Relaxed crystal structures

Ti6WO15 (P21/m), relaxed in r2SCAN+rVV10:
{"group": "P2_1/m", "cell": {"a": 3.801, "b": 3.751, "c": 35.444, "beta": 92.77}, "sites": [["Ti", "2e", 0.0154, 0.25, 0.034], ["Ti", "2e", 0.5454, 0.25, 0.1006], ["Ti", "2e", 0.5761, 0.75, 0.1686], ["Ti", "2e", 0.1062, 0.75, 0.2352], ["Ti", "2e", 0.1362, 0.25, 0.3033], ["Ti", "2e", 0.6616, 0.25, 0.3691], ["W", "2e", 0.7542, 0.75, 0.4442], ["O", "2e", 0.0101, 0.75, 0.0224], ["O", "2e", 0.5203, 0.25, 0.045], ["O", "2e", 0.0404, 0.25, 0.0896], ["O", "2e", 0.5506, 0.75, 0.1122], ["O", "2e", 0.5708, 0.25, 0.157], ["O", "2e", 0.081, 0.75, 0.1796], ["O", "2e", 0.6011, 0.75, 0.2243], ["O", "2e", 0.1113, 0.25, 0.2469], ["O", "2e", 0.1313, 0.75, 0.2916], ["O", "2e", 0.6415, 0.25, 0.3143], ["O", "2e", 0.1622, 0.25, 0.3587], ["O", "2e", 0.6776, 0.75, 0.3809], ["O", "2e", 0.7028, 0.25, 0.4294], ["O", "2e", 0.2211, 0.75, 0.4379], ["O", "2e", 0.7452, 0.75, 0.4919]]}

Ti13W2O32 (C2), relaxed in r2SCAN+rVV10:
{"group": "C2", "cell": {"a": 5.341, "b": 5.34, "c": 37.77, "beta": 90.16}, "sites": [["Ti", "2a", 0, 0, 0], ["Ti", "4c", 0.7512, 0.25, 0.0631], ["Ti", "4c", 0.0024, 0.5, 0.1261], ["Ti", "4c", 0.2537, 0.25, 0.1892], ["Ti", "4c", 0.0048, 0, 0.2522], ["Ti", "4c", 0.7549, 0.2514, 0.3154], ["Ti", "4c", 0.0168, 0.4939, 0.3775], ["W", "4c", 0.2366, 0.2269, 0.4475], ["O", "4c", 0.7502, 0.25, 0.0106], ["O", "4c", 0.001, 0, 0.0525], ["O", "4c", 0.0014, 0.5, 0.0736], ["O", "4c", 0.7522, 0.25, 0.1155], ["O", "4c", 0.2526, 0.25, 0.1367], ["O", "4c", 0.0034, 0.5, 0.1786], ["O", "4c", 0.0038, 0, 0.1997], ["O", "4c", 0.2547, 0.25, 0.2417], ["O", "4c", 0.7551, 0.25, 0.2628], ["O", "4c", 0.0062, -0.0002, 0.3047], ["O", "4c", 0.0093, 0.4971, 0.3259], ["O", "4c", 0.7544, 0.2523, 0.3675], ["O", "4c", 0.2538, 0.2488, 0.3883], ["O", "4c", 0.0048, 0.4961, 0.434], ["O", "4c", 0.9988, 0.9898, 0.4414], ["O", "4c", 0.25, 0.2403, 0.4922]]}

Ti3TaVO11 (P21/m), relaxed in r2SCAN+rVV10:
{"group": "P2_1/m", "cell": {"a": 3.739, "b": 3.826, "c": 25.999, "beta": 92.99}, "sites": [["Ti", "2e", 0.0163, 0.25, 0.0449], ["Ti", "2e", 0.5502, 0.25, 0.1383], ["Ti", "2e", 0.5826, 0.75, 0.2277], ["Ta", "2e", 0.1167, 0.75, 0.3293], ["V", "2e", 0.2446, 0.25, 0.4283], ["O", "2e", 0.0111, 0.75, 0.0305], ["O", "2e", 0.5222, 0.25, 0.061], ["O", "2e", 0.0444, 0.25, 0.1221], ["O", "2e", 0.5556, 0.75, 0.1528], ["O", "2e", 0.5774, 0.25, 0.2135], ["O", "2e", 0.0888, 0.75, 0.245], ["O", "2e", 0.6112, 0.75, 0.3066], ["O", "2e", 0.1313, 0.25, 0.3319], ["O", "2e", 0.1719, 0.75, 0.4026], ["O", "2e", 0.6814, 0.25, 0.4142], ["O", "2e", 0.245, 0.25, 0.4883]]}

Ti3NbVO11 (P21/m), relaxed in r2SCAN+rVV10:
{"group": "P2_1/m", "cell": {"a": 3.737, "b": 3.823, "c": 26.023, "beta": 92.9}, "sites": [["Ti", "2e", 0.0158, 0.25, 0.0449], ["Ti", "2e", 0.5487, 0.25, 0.1383], ["Ti", "2e", 0.5808, 0.75, 0.2277], ["Nb", "2e", 0.1099, 0.75, 0.3296], ["V", "2e", 0.2455, 0.25, 0.4283], ["O", "2e", 0.0108, 0.75, 0.0304], ["O", "2e", 0.5215, 0.25, 0.0611], ["O", "2e", 0.043, 0.25, 0.1221], ["O", "2e", 0.5539, 0.75, 0.1528], ["O", "2e", 0.5751, 0.25, 0.2134], ["O", "2e", 0.0862, 0.75, 0.2449], ["O", "2e", 0.6083, 0.75, 0.3064], ["O", "2e", 0.1362, 0.25, 0.3327], ["O", "2e", 0.1717, 0.75, 0.4028], ["O", "2e", 0.6828, 0.25, 0.4143], ["O", "2e", 0.2451, 0.25, 0.4882]]}

Ti13W2O32 (C2), relaxed in r2SCAN+rVV10:
{"group": "C2", "cell": {"a": 10.741, "b": 10.745, "c": 9.428, "beta": 90.4}, "sites": [["Ti", "2a", 0, 0.5, 0], ["Ti", "4c", 0.2569, 0.2543, -0.0007], ["W", "4c", 0.8856, 0.1113, 0.2338], ["Ti", "4c", 0.127, 0.3725, 0.2466], ["Ti", "4c", 0.631, 0.3671, 0.2414], ["Ti", "4c", 0.8784, 0.6241, 0.2519], ["Ti", "2b", 0, 0.2512, 0.5], ["Ti", "2b", 0, 0.7556, 0.5], ["Ti", "4c", 0.2519, 0.5011, 0.5059], ["O", "4c", 0.8745, 0.1239, 0.046], ["O", "4c", 0.1236, 0.3716, 0.0402], ["O", "4c", 0.6286, 0.3695, 0.0482], ["O", "4c", 0.874, 0.6216, 0.0401], ["O", "4c", 0.0024, -0.0027, 0.2451], ["O", "4c", 0.0011, 0.4979, 0.2093], ["O", "4c", 0.2528, 0.2506, 0.2101], ["O", "4c", 0.7551, 0.2475, 0.2182], ["O", "4c", -0.0005, 0.2455, 0.2868], ["O", "4c", 0.0033, 0.7474, 0.2901], ["O", "4c", 0.2526, 0.5019, 0.2833], ["O", "4c", 0.751, 0.4985, 0.2918], ["O", "4c", 0.8724, 0.1288, 0.4585], ["O", "4c", 0.1228, 0.3769, 0.4531], ["O", "4c", 0.6284, 0.3733, 0.4669], ["O", "4c", 0.8765, 0.6239, 0.4579]]}
